Relaxed structures from a DFT study of gaseous WClBr2; name: dibromochlorotungsten

They can include metastable forms and fragments. An ion may have rearranged or come apart. Learned potentials proposed many of the starting structures.

The neutral form of WClBr2 (2 Br, 1 Cl and 1 W atoms, quartet), relaxed in ωB97X-D3(BJ):
4
pbc="F F F"
W 0.008 -0.033 -0.001
Cl 0.518 -2.217 0.122
Br -2.157 0.645 -0.74
Br 1.63 1.604 0.618

The cation of WClBr2 (2 Br, 1 Cl and 1 W atoms, charge +1, triplet), relaxed in ωB97X-D3(BJ):
4
pbc="F F F"
W 0.075 -0.089 0.026
Cl 0.428 -2.227 0.089
Br -2 0.671 -0.688
Br 1.497 1.646 0.573

The anion of WClBr2 (2 Br, 1 Cl and 1 W atoms, charge -1, quintet), relaxed in ωB97X-D3(BJ):
4
pbc="F F F"
W -0.143 0.036 -0.231
Cl -1.352 0.366 -2.225
Br 2.211 0.575 0.458
Br -0.716 -0.977 1.997
